Relaxed structures from a DFT study of these cases:
- a Si vacancy with added 2 H near the interface of SiO2 on the polar faces of 4H-SiC
- a Si vacancy near the interface of SiO2 on the polar faces of 4H-SiC

They can include metastable forms and reference structures, such as a clean host or a free molecule. Learned potentials proposed many of the starting structures, and made any amorphous part.

A periodic cell (C91H10O63Si119), relaxed in r2SCAN:
283
Lattice="11.0972 0 0 -0.4268 11.089 0 -0.8096 0.6209 25.9901" pbc="T T T"
C 4.061 4.628 0.496
C 4.931 1.628 0.638
C 3.172 7.618 0.619
C 7.961 1.034 0.725
C 1.886 2.375 0.747
C 0.973 5.294 0.716
C 6.159 6.856 0.691
C 8.276 9.02 0.691
C 2.318 10.553 0.747
C 10.851 0.104 0.751
C 10.014 3.043 0.773
C 7.033 3.882 0.767
C 9.184 6.059 0.804
C 0.184 8.281 0.791
C 5.304 9.809 0.772
Si 3.626 2.891 1.223
Si 2.755 5.846 1.16
Si 6.596 2.167 1.336
Si 5.739 5.123 1.284
Si 7.854 7.314 1.341
Si 4.878 8.078 1.323
Si 1.896 8.811 1.332
Si 7.034 10.313 1.259
Si 1.459 0.654 1.366
Si 0.606 3.571 1.371
Si 8.738 4.309 1.379
Si -0.225 6.577 1.423
Si 9.983 9.492 1.364
Si 4.034 11.035 1.351
Si 9.634 1.357 1.483
C 2.752 5.835 3.117
C 1.469 0.661 3.248
C 6.596 2.142 3.224
C 3.62 2.89 3.151
C 5.729 5.103 3.186
C 7.877 7.311 3.224
C 4.879 8.064 3.208
C 1.906 8.798 3.222
C 10.001 9.514 3.246
C 7.035 10.303 3.181
C 4.035 11.027 3.231
C 9.603 1.38 3.319
C 0.619 3.601 3.251
C 8.737 4.347 3.252
C -0.22 6.564 3.276
Si 3.185 1.171 3.845
Si 5.311 3.377 3.831
Si 2.341 4.117 3.81
Si 7.44 5.586 3.844
Si 4.45 6.334 3.815
Si 1.498 7.064 3.84
Si 6.592 8.562 3.828
Si 6.172 0.421 3.85
Si 0.211 1.888 3.91
Si 8.299 2.624 3.88
Si 10.447 4.836 3.881
Si 9.585 7.797 3.876
Si 3.608 9.298 3.856
Si 0.619 10.02 3.868
Si 8.727 10.743 3.887
C 6.171 0.407 5.745
C 5.314 3.369 5.731
C 2.344 4.115 5.722
C 7.446 5.587 5.735
C 4.457 6.336 5.724
C 1.495 7.066 5.736
C 6.592 8.556 5.73
C 3.184 1.165 5.75
C 0.201 1.89 5.786
C 8.298 2.623 5.762
C 10.445 4.842 5.761
C 9.59 7.801 5.757
C 3.609 9.294 5.753
C 0.62 10.025 5.762
C 8.725 10.748 5.769
Si 5.734 5.099 6.349
Si 1.482 0.662 6.397
Si 9.58 1.388 6.381
Si 6.587 2.128 6.371
Si 3.614 2.885 6.378
Si 0.641 3.621 6.374
Si 8.73 4.353 6.367
Si 2.763 5.833 6.37
Si -0.213 6.572 6.364
Si 7.873 7.319 6.352
Si 4.887 8.06 6.372
Si 1.904 8.793 6.378
Si 10.011 9.525 6.392
Si 7.017 10.269 6.386
Si 4.037 11.017 6.38
C 8.735 4.351 8.246
C 5.733 5.098 8.227
C -0.207 6.577 8.241
C 7.875 7.326 8.222
C 1.48 0.666 8.289
C 9.578 1.385 8.255
C 6.583 2.116 8.256
C 3.616 2.881 8.279
C 0.645 3.621 8.254
C 2.759 5.831 8.262
C 4.889 8.051 8.29
C 1.9 8.797 8.262
C 10.01 9.532 8.278
C 7.02 10.272 8.279
C 4.03 11.017 8.28
Si 6.997 3.848 8.836
Si 9.171 6.108 8.827
Si 7.877 0.909 8.916
Si 4.884 1.646 8.936
Si 1.912 2.397 8.922
Si 10.041 3.1 8.851
Si 4.039 4.606 8.91
Si 1.056 5.34 8.907
Si 6.188 6.81 8.873
Si 3.169 7.557 8.901
Si 0.195 8.299 8.899
Si 8.298 9.037 8.904
Si 5.313 9.785 8.917
Si 2.33 10.517 8.916
Si -0.663 11.262 8.908
C 10.053 3.089 10.714
C 6.994 3.829 10.689
C 9.186 6.11 10.678
C 6.273 6.743 10.736
C 7.886 0.918 10.83
C 1.908 2.409 10.83
C 4.047 4.61 10.82
C 1.053 5.332 10.818
C 3.068 7.544 10.772
C 0.172 8.3 10.792
C 8.294 9.037 10.805
C 5.357 9.993 10.8
C 2.319 10.521 10.809
C -0.666 11.273 10.802
C 4.881 1.651 10.866
Si 8.738 4.351 11.11
H 5.588 7.474 11.154
H 4.011 7.894 11.183
Si 1.47 0.679 11.42
Si 5.785 5.074 11.397
Si -0.247 6.557 11.403
Si 7.915 7.286 11.408
Si 1.863 8.803 11.43
Si 10.008 9.546 11.407
Si 9.598 1.425 11.464
Si 6.611 2.153 11.459
Si 3.594 2.908 11.508
Si 0.603 3.621 11.461
Si 2.757 5.836 11.457
Si 7.045 10.264 11.497
Si 3.988 10.996 11.532
C 8.743 4.349 12.835
C 1.48 0.69 13.278
C 5.821 5.095 13.278
C -0.275 6.542 13.306
C 7.909 7.284 13.312
C 1.885 8.808 13.307
C 10.022 9.57 13.275
C 9.593 1.466 13.439
C 6.623 2.185 13.389
C 0.572 3.637 13.416
C 2.793 5.873 13.357
C 7.039 10.298 13.371
C 4.013 11.006 13.43
C 3.585 2.936 13.467
C 4.937 8.111 13.702
Si 7.642 5.451 13.815
Si 8.36 2.89 13.893
Si 10.201 4.803 13.862
Si 4.561 6.321 13.935
Si 1.432 7.083 13.905
Si 9.611 7.825 13.867
Si 0.622 10.057 13.901
Si 6.172 0.442 13.984
Si 3.161 1.17 13.984
Si 0.232 1.889 14.008
Si 5.352 3.424 13.97
Si 2.253 4.215 14.049
Si 6.683 8.549 14.036
Si 8.749 10.795 13.958
Si 3.55 9.249 14.09
C 8.725 4.414 15.161
H 1.277 7.14 15.353
O 9.603 7.971 15.5
O 0.66 10.233 15.546
O 6.056 0.454 15.6
O 2.951 1.055 15.615
O 5.517 3.602 15.606
O 4.762 6.118 15.571
O 8.793 10.552 15.592
O 0.43 1.678 15.671
O 1.997 4.494 15.667
O 7.072 8.591 15.659
O 3.226 9.022 15.712
Si 1.529 0.559 16.242
H 8.706 4.453 16.247
Si 8.566 9.039 16.169
Si 5.179 4.884 16.539
H 10.394 1.767 17.096
Si 2.401 5.133 17.111
O 2.45 6.75 17.119
Si 3.053 8.262 17.146
Si 6.22 0.776 17.16
O 7.448 1.813 17.323
O 3.872 4.542 17.431
O 6.271 5.26 17.665
O 8.832 8.99 17.739
O 4.884 1.486 17.759
O 4.538 8.208 17.774
O 1.23 11.5 17.841
O 6.083 10.438 17.882
O 10.015 1.546 17.959
O 2.062 9.081 18.133
O 1.493 4.579 18.333
Si 8.607 2.172 18.392
O 8.729 3.793 18.53
Si 5.581 9.086 18.628
O 8.959 6.503 18.71
Si 8.408 8.012 18.951
O 6.793 8.091 19.015
Si 1.467 10.331 18.97
Si 4.55 2.227 19.167
O 2.984 2.599 19.302
Si 5.88 5.048 19.265
O 5.475 3.498 19.456
Si 8.704 5.098 19.493
Si 1.874 3.707 19.661
H 4.835 5.959 19.722
O 0.047 10.049 19.677
O 8.158 1.465 19.78
O 4.851 9.554 19.98
O 7.227 5.252 20.142
O 0.516 3.007 20.205
O 2.501 10.677 20.192
O 4.971 1.162 20.3
O 9.034 8.603 20.307
O 9.8 4.892 20.656
Si 4.059 10.763 20.677
Si 10.079 9.711 20.841
O 2.428 4.663 20.88
Si 8.66 1.186 21.285
Si -0.524 3.62 21.302
O 9.243 11.006 21.336
O 9.508 2.499 21.734
O 1.05 6.715 21.753
O -0.236 9.042 22.093
O 7.341 0.949 22.215
Si 1.648 5.263 22.175
O 4.523 10.662 22.227
O 0.407 4.234 22.503
Si 0.19 7.646 22.76
Si 5.621 11.524 23.069
O 9.962 6.799 23.198
O 2.533 5.525 23.506
O 5.216 1.567 23.835
O 8.833 4.456 24.091
O 1.137 7.916 24.052
O 4.096 3.697 24.213
O 9.769 2.027 24.309
O 5.084 5.982 24.306
O 3.936 8.173 24.262
O 6.677 8.242 24.27
O 2.392 10.111 24.326
O 8.71 10.369 24.325
O 6.163 10.651 24.304
O 0 11.228 24.324
O 2.616 1.579 24.359
Si 9.59 5.873 24.463
Si 3.678 5.175 24.6
Si 4.068 2.202 24.745
Si 5.323 7.507 24.812
Si 2.443 8.556 24.761
Si 7.317 9.665 24.828
Si 1.499 11.312 24.894
Si 9.634 11.62 24.877
Si 8.8 3.117 25.035
O 7.447 2.134 25.316
O -0.093 5.658 25.276
O 8.548 6.758 25.346
H 0.995 3.008 25.642
H 6.255 4.491 25.662
H -0.644 8.856 25.686
H 4.462 10.44 25.67

A periodic cell (C91H10O63Si119, charge -1, net moment 1 μB), relaxed in r2SCAN:
283
Lattice="11.0972 0 0 -0.4268 11.089 0 -0.8096 0.6209 25.9901" pbc="T T T"
C 4.059 4.634 0.494
C 4.93 1.633 0.635
C 3.168 7.624 0.617
C 7.958 1.04 0.724
C 1.883 2.381 0.745
C 0.97 5.3 0.716
C 6.156 6.861 0.689
C 8.273 9.025 0.69
C 2.315 10.559 0.746
C 10.848 0.11 0.75
C 10.011 3.05 0.772
C 7.031 3.888 0.765
C 9.181 6.065 0.803
C 0.181 8.287 0.79
C 5.301 9.814 0.77
Si 3.623 2.897 1.224
Si 2.752 5.852 1.162
Si 6.594 2.173 1.337
Si 5.736 5.128 1.285
Si 7.851 7.32 1.343
Si 4.876 8.084 1.324
Si 1.893 8.817 1.334
Si 7.031 10.319 1.262
Si 1.457 0.66 1.368
Si 0.603 3.577 1.373
Si 8.736 4.316 1.381
Si -0.227 6.583 1.425
Si 9.981 9.497 1.366
Si 4.031 11.041 1.352
Si 9.631 1.363 1.484
C 3.619 2.896 3.148
C 2.75 5.841 3.114
C 1.466 0.668 3.245
C 6.594 2.149 3.222
C 0.617 3.607 3.248
C 5.728 5.109 3.183
C 7.875 7.318 3.223
C 4.877 8.07 3.205
C 1.904 8.805 3.22
C 9.998 9.52 3.244
C 7.033 10.31 3.18
C 4.033 11.034 3.229
C 9.6 1.387 3.317
C 8.735 4.354 3.25
C -0.223 6.57 3.275
Si 3.182 1.177 3.847
Si 5.308 3.383 3.833
Si 2.339 4.123 3.811
Si 7.438 5.592 3.847
Si 4.449 6.34 3.817
Si 1.495 7.071 3.843
Si 6.59 8.569 3.832
Si 6.17 0.427 3.853
Si 0.208 1.894 3.912
Si 8.297 2.631 3.883
Si 10.444 4.843 3.885
Si 9.582 7.803 3.88
Si 3.606 9.305 3.859
Si 0.616 10.026 3.87
Si 8.725 10.749 3.89
C 6.17 0.415 5.742
C 3.182 1.173 5.745
C 5.312 3.376 5.729
C 2.342 4.122 5.718
C 7.443 5.594 5.734
C 4.455 6.342 5.718
C 1.494 7.073 5.734
C 6.59 8.563 5.729
C 3.609 9.303 5.75
C 0.199 1.897 5.784
C 8.297 2.631 5.761
C 10.444 4.849 5.76
C 9.587 7.807 5.758
C 0.618 10.032 5.76
C 8.724 10.755 5.767
Si 1.48 0.669 6.4
Si 9.578 1.395 6.385
Si 6.585 2.135 6.375
Si 3.612 2.892 6.382
Si 0.64 3.628 6.378
Si 8.728 4.361 6.372
Si 5.73 5.105 6.353
Si 2.763 5.839 6.372
Si -0.214 6.579 6.371
Si 7.869 7.326 6.359
Si 4.885 8.065 6.377
Si 1.904 8.802 6.38
Si 10.009 9.532 6.398
Si 7.016 10.277 6.392
Si 4.035 11.028 6.385
C 8.734 4.359 8.245
C 5.73 5.103 8.225
C -0.207 6.585 8.243
C 7.869 7.332 8.225
C 1.479 0.673 8.286
C 9.578 1.393 8.253
C 6.583 2.125 8.254
C 3.613 2.889 8.277
C 0.645 3.63 8.252
C 2.761 5.835 8.256
C 4.891 8.064 8.28
C 1.903 8.807 8.257
C 10.009 9.537 8.278
C 7.016 10.282 8.274
C 4.032 11.028 8.271
Si 6.996 3.855 8.841
Si 9.168 6.118 8.834
Si 7.876 0.915 8.921
Si 4.881 1.656 8.941
Si 1.911 2.404 8.927
Si 10.041 3.109 8.855
Si 4.038 4.613 8.918
Si 1.059 5.348 8.915
Si 6.176 6.816 8.882
Si 3.175 7.565 8.896
Si 0.201 8.307 8.906
Si 8.291 9.045 8.91
Si 5.308 9.797 8.922
Si 2.334 10.526 8.917
Si -0.664 11.268 8.912
C 10.055 3.097 10.713
C 6.998 3.829 10.689
C 9.176 6.122 10.68
C 6.249 6.733 10.742
C 2.98 7.513 10.735
C 7.888 0.92 10.829
C 1.909 2.413 10.83
C 4.047 4.616 10.824
C 1.053 5.334 10.821
C 0.184 8.308 10.794
C 8.286 9.045 10.803
C 5.32 9.9 10.793
C 2.329 10.536 10.805
C -0.668 11.279 10.8
C 4.876 1.674 10.866
Si 8.738 4.357 11.111
H 5.485 7.371 11.189
H 5.033 8.945 11.235
Si 1.472 0.68 11.419
Si 5.788 5.065 11.41
Si -0.247 6.565 11.406
Si 7.89 7.297 11.418
Si 1.896 8.821 11.45
Si 10.003 9.549 11.407
Si 9.588 1.431 11.46
Si 6.612 2.157 11.455
Si 3.602 2.914 11.505
Si 0.605 3.622 11.465
Si 2.776 5.839 11.481
Si 7.019 10.284 11.468
Si 4.017 11.029 11.497
C 8.741 4.346 12.835
C 1.476 0.684 13.276
C 5.816 5.088 13.293
C -0.281 6.54 13.306
C 7.899 7.28 13.316
C 1.882 8.805 13.316
C 10.014 9.567 13.271
C 9.588 1.46 13.435
C 6.622 2.179 13.383
C 0.57 3.632 13.418
C 2.788 5.866 13.37
C 7.022 10.285 13.356
C 4.016 10.993 13.413
C 3.583 2.929 13.465
C 4.92 8.075 13.665
Si 7.635 5.448 13.813
Si 8.356 2.884 13.887
Si 10.199 4.801 13.86
Si 1.43 7.079 13.904
Si 9.598 7.822 13.862
Si 0.618 10.046 13.898
Si 8.728 10.786 13.942
Si 6.165 0.429 13.972
Si 3.168 1.153 13.971
Si 0.228 1.882 14.004
Si 5.351 3.414 13.969
Si 2.255 4.209 14.049
Si 4.565 6.351 13.962
Si 6.619 8.526 14.024
Si 3.582 9.2 14.083
C 8.724 4.408 15.158
H 1.269 7.132 15.353
O 9.598 7.972 15.496
O 0.641 10.23 15.546
O 6.052 0.459 15.594
O 2.952 1.045 15.606
O 5.515 3.549 15.614
O 4.731 6.048 15.596
O 8.779 10.553 15.581
O 0.429 1.674 15.672
O 2 4.472 15.675
O 7.061 8.588 15.653
O 3.187 9.037 15.72
Si 1.531 0.55 16.229
H 8.708 4.445 16.244
Si 8.549 9.037 16.15
Si 5.167 4.827 16.546
Si 6.211 0.781 17.149
H 10.389 1.742 17.078
Si 2.409 5.115 17.112
O 2.457 6.73 17.133
Si 3.041 8.255 17.131
O 7.442 1.813 17.326
O 3.865 4.492 17.458
O 6.265 5.205 17.673
O 8.825 8.993 17.725
O 4.883 1.5 17.763
O 4.526 8.207 17.771
O 1.239 11.487 17.833
O 6.066 10.447 17.888
O 10.016 1.547 17.952
O 2.048 9.05 18.148
O 1.49 4.567 18.337
Si 8.608 2.17 18.384
O 8.732 3.789 18.537
Si 5.571 9.083 18.614
O 8.951 6.503 18.71
Si 8.401 8.017 18.933
O 6.788 8.091 19.004
Si 1.466 10.318 18.959
Si 4.541 2.22 19.176
O 2.971 2.578 19.327
Si 5.87 5.032 19.269
O 5.455 3.491 19.508
Si 8.695 5.099 19.49
Si 1.867 3.697 19.661
H 4.833 5.958 19.717
O 0.042 10.058 19.675
O 8.162 1.464 19.776
O 4.853 9.537 19.983
O 7.22 5.246 20.143
O 0.505 3.006 20.212
O 2.497 10.66 20.19
O 4.968 1.144 20.299
O 9.026 8.607 20.294
O 9.79 4.896 20.659
Si 4.055 10.746 20.671
Si 10.072 9.713 20.831
O 2.419 4.655 20.884
Si 8.655 1.185 21.281
Si -0.536 3.623 21.302
O 9.238 11.005 21.339
O 9.498 2.5 21.739
O 1.047 6.713 21.753
O -0.244 9.041 22.085
O 7.334 0.947 22.209
Si 1.64 5.259 22.175
O 4.518 10.651 22.226
O 0.394 4.237 22.506
Si 0.186 7.649 22.755
Si 5.613 11.521 23.061
O 9.959 6.804 23.198
O 2.525 5.521 23.508
O 5.208 1.566 23.826
O 1.135 7.923 24.047
O 8.83 4.462 24.09
O 4.101 3.702 24.213
O 9.766 2.033 24.311
O 5.078 5.99 24.302
O 3.932 8.18 24.26
O 6.673 8.248 24.268
O 2.387 10.118 24.325
O 8.706 10.376 24.324
O 6.16 10.657 24.301
O -0.003 11.235 24.323
O 2.612 1.586 24.358
Si 9.587 5.879 24.463
Si 3.675 5.179 24.601
Si 4.067 2.206 24.743
Si 5.318 7.513 24.812
Si 2.438 8.562 24.76
Si 7.313 9.672 24.828
Si 1.496 11.319 24.895
Si 9.63 11.625 24.878
Si 8.797 3.123 25.036
O 7.443 2.142 25.313
O -0.096 5.666 25.275
O 8.543 6.763 25.344
H 0.991 3.014 25.64
H 6.254 4.497 25.661
H -0.647 8.862 25.685
H 4.46 10.447 25.668

A periodic cell (C91H10O63Si119, charge -1, net moment 1 μB), relaxed in r2SCAN:
283
Lattice="11.0972 0 0 -0.4268 11.089 0 -0.8096 0.6209 25.9901" pbc="T T T"
C 4.058 4.634 0.494
C 4.929 1.633 0.635
C 3.168 7.625 0.617
C 7.958 1.04 0.723
C 1.882 2.381 0.746
C 0.969 5.3 0.716
C 6.155 6.862 0.689
C 8.273 9.026 0.69
C 2.314 10.559 0.746
C 10.848 0.11 0.75
C 10.01 3.051 0.772
C 7.03 3.889 0.765
C 9.18 6.066 0.803
C 0.18 8.288 0.79
C 5.301 9.815 0.77
Si 3.622 2.897 1.224
Si 2.751 5.852 1.162
Si 6.593 2.174 1.338
Si 5.735 5.129 1.285
Si 7.851 7.32 1.343
Si 4.875 8.085 1.324
Si 1.893 8.817 1.334
Si 7.03 10.32 1.261
Si 1.456 0.661 1.369
Si 0.602 3.578 1.373
Si 8.734 4.316 1.381
Si -0.228 6.584 1.424
Si 9.98 9.498 1.366
Si 4.031 11.041 1.353
Si 9.63 1.364 1.484
C 3.617 2.897 3.148
C 2.748 5.842 3.114
C 1.466 0.668 3.246
C 6.593 2.15 3.222
C 0.616 3.608 3.249
C 5.726 5.11 3.183
C 7.873 7.319 3.222
C 4.876 8.071 3.205
C 1.903 8.805 3.22
C 9.998 9.52 3.244
C 7.032 10.311 3.179
C 4.032 11.035 3.229
C 9.6 1.388 3.317
C 8.733 4.355 3.25
C -0.224 6.57 3.275
Si 3.182 1.177 3.848
Si 5.307 3.384 3.833
Si 2.338 4.123 3.812
Si 7.437 5.593 3.847
Si 4.447 6.341 3.817
Si 1.494 7.071 3.843
Si 6.589 8.57 3.83
Si 6.169 0.428 3.853
Si 0.208 1.894 3.912
Si 8.296 2.632 3.883
Si 10.443 4.843 3.885
Si 9.581 7.804 3.879
Si 3.605 9.305 3.859
Si 0.616 10.026 3.871
Si 8.725 10.75 3.889
C 6.169 0.417 5.742
C 3.182 1.172 5.747
C 5.311 3.376 5.729
C 2.341 4.122 5.719
C 7.441 5.596 5.734
C 4.452 6.343 5.718
C 1.491 7.073 5.734
C 6.588 8.566 5.726
C 0.199 1.897 5.783
C 8.295 2.632 5.761
C 10.441 4.849 5.761
C 9.587 7.809 5.756
C 3.607 9.303 5.752
C 0.619 10.031 5.761
C 8.725 10.756 5.765
Si 1.481 0.668 6.401
Si 9.578 1.396 6.384
Si 6.584 2.137 6.377
Si 3.611 2.892 6.383
Si 0.638 3.628 6.378
Si 8.725 4.362 6.373
Si 5.727 5.106 6.351
Si 2.759 5.84 6.374
Si -0.217 6.579 6.37
Si 7.868 7.33 6.355
Si 4.884 8.066 6.377
Si 1.904 8.799 6.384
Si 10.01 9.533 6.397
Si 7.017 10.28 6.391
Si 4.035 11.027 6.387
C 8.728 4.363 8.246
C 5.722 5.105 8.222
C -0.213 6.584 8.242
C 7.869 7.34 8.219
C 1.48 0.671 8.286
C 9.578 1.395 8.252
C 6.581 2.128 8.256
C 3.612 2.887 8.278
C 0.642 3.628 8.251
C 2.754 5.836 8.26
C 4.885 8.066 8.28
C 1.902 8.8 8.263
C 10.009 9.539 8.277
C 7.019 10.286 8.271
C 4.034 11.025 8.274
Si 6.987 3.861 8.844
Si 9.16 6.123 8.834
Si 7.877 0.92 8.92
Si 4.881 1.654 8.943
Si 1.909 2.402 8.926
Si 10.037 3.111 8.855
Si 4.032 4.613 8.918
Si 1.05 5.346 8.912
Si 6.175 6.822 8.873
Si 3.174 7.56 8.907
Si 0.197 8.305 8.905
Si 8.293 9.05 8.908
Si 5.316 9.797 8.922
Si 2.335 10.521 8.919
Si -0.663 11.269 8.911
C 10.049 3.102 10.712
C 6.983 3.84 10.693
C 9.171 6.129 10.681
C 6.323 6.68 10.706
C 7.895 0.936 10.828
C 1.907 2.411 10.829
C 4.032 4.614 10.824
C 1.039 5.331 10.817
C 3.079 7.524 10.773
C 0.185 8.304 10.793
C 8.292 9.057 10.803
C 5.35 9.895 10.793
C 2.331 10.523 10.806
C -0.665 11.28 10.8
C 4.876 1.66 10.868
Si 8.728 4.364 11.111
H 4.054 7.745 11.207
H 5.194 8.907 11.231
Si 1.477 0.675 11.418
Si 5.759 5.087 11.425
Si -0.253 6.565 11.408
Si 7.885 7.32 11.431
Si 1.889 8.801 11.438
Si 10.01 9.548 11.405
Si 9.593 1.437 11.459
Si 6.608 2.161 11.458
Si 3.601 2.907 11.505
Si 0.599 3.622 11.462
Si 2.744 5.831 11.466
Si 7.035 10.304 11.466
Si 4.023 11.006 11.5
C 8.739 4.348 12.835
C 1.481 0.681 13.275
C 5.816 5.087 13.302
C -0.279 6.54 13.307
C 7.905 7.283 13.323
C 1.887 8.8 13.31
C 10.02 9.566 13.271
C 9.592 1.462 13.434
C 6.623 2.179 13.385
C 0.57 3.631 13.416
C 2.787 5.865 13.362
C 7.029 10.289 13.356
C 4.021 10.987 13.415
C 3.584 2.926 13.465
C 4.932 8.072 13.667
Si 7.636 5.45 13.813
Si 8.357 2.885 13.886
Si 10.199 4.8 13.858
Si 1.433 7.076 13.904
Si 9.603 7.823 13.866
Si 0.625 10.043 13.895
Si 8.735 10.787 13.943
Si 6.169 0.428 13.973
Si 3.171 1.149 13.97
Si 0.231 1.881 14.002
Si 5.351 3.413 13.972
Si 2.257 4.209 14.046
Si 4.567 6.349 13.962
Si 6.626 8.527 14.027
Si 3.588 9.195 14.081
C 8.726 4.408 15.158
H 1.272 7.128 15.353
O 9.604 7.975 15.5
O 0.649 10.226 15.543
O 6.054 0.458 15.595
O 2.957 1.042 15.606
O 5.514 3.549 15.617
O 4.72 6.046 15.598
O 8.788 10.556 15.582
O 0.433 1.671 15.67
O 2.001 4.471 15.672
O 7.067 8.595 15.656
O 3.193 9.026 15.716
Si 1.535 0.547 16.227
H 8.71 4.445 16.244
Si 8.556 9.042 16.153
Si 5.162 4.826 16.547
Si 6.211 0.781 17.149
H 10.391 1.741 17.078
Si 2.407 5.111 17.112
O 2.455 6.727 17.138
Si 3.043 8.25 17.131
O 7.444 1.813 17.326
O 3.863 4.488 17.46
O 6.262 5.207 17.673
O 8.831 8.996 17.728
O 4.883 1.501 17.763
O 4.527 8.205 17.772
O 1.24 11.486 17.832
O 6.065 10.447 17.889
O 10.018 1.548 17.952
O 2.05 9.05 18.144
O 1.486 4.561 18.334
Si 8.609 2.17 18.383
O 8.732 3.79 18.535
Si 5.572 9.082 18.614
O 8.953 6.503 18.709
Si 8.403 8.018 18.933
O 6.79 8.091 19.003
Si 1.467 10.316 18.958
Si 4.542 2.22 19.177
O 2.972 2.576 19.329
Si 5.869 5.033 19.27
O 5.455 3.491 19.508
Si 8.695 5.099 19.489
Si 1.866 3.695 19.661
H 4.833 5.958 19.719
O 0.045 10.055 19.674
O 8.163 1.465 19.776
O 4.855 9.536 19.983
O 7.221 5.247 20.142
O 0.505 3.003 20.213
O 2.499 10.659 20.188
O 4.97 1.143 20.298
O 9.028 8.607 20.296
O 9.79 4.895 20.658
Si 4.057 10.745 20.67
Si 10.073 9.713 20.83
O 2.417 4.655 20.882
Si 8.656 1.185 21.28
Si -0.536 3.622 21.302
O 9.239 11.006 21.337
O 9.497 2.501 21.74
O 1.046 6.714 21.753
O -0.243 9.042 22.086
O 7.335 0.946 22.208
Si 1.64 5.259 22.174
O 4.519 10.65 22.226
O 0.394 4.237 22.506
Si 0.186 7.65 22.755
Si 5.613 11.521 23.06
O 9.958 6.804 23.198
O 2.525 5.521 23.506
O 5.207 1.566 23.825
O 1.135 7.923 24.047
O 8.829 4.462 24.09
O 4.101 3.702 24.214
O 9.766 2.034 24.311
O 5.077 5.991 24.302
O 3.931 8.181 24.26
O 6.672 8.249 24.268
O 2.386 10.118 24.326
O 8.706 10.376 24.324
O 6.159 10.658 24.301
O -0.004 11.236 24.323
O 2.612 1.587 24.358
Si 9.587 5.879 24.463
Si 3.674 5.179 24.601
Si 4.067 2.206 24.743
Si 5.317 7.514 24.812
Si 2.438 8.563 24.761
Si 7.312 9.673 24.828
Si 1.495 11.319 24.896
Si 9.63 11.626 24.878
Si 8.796 3.124 25.036
O 7.442 2.143 25.313
O -0.096 5.666 25.275
O 8.542 6.764 25.343
H 0.99 3.014 25.641
H 6.253 4.498 25.661
H -0.647 8.862 25.685
H 4.459 10.447 25.668
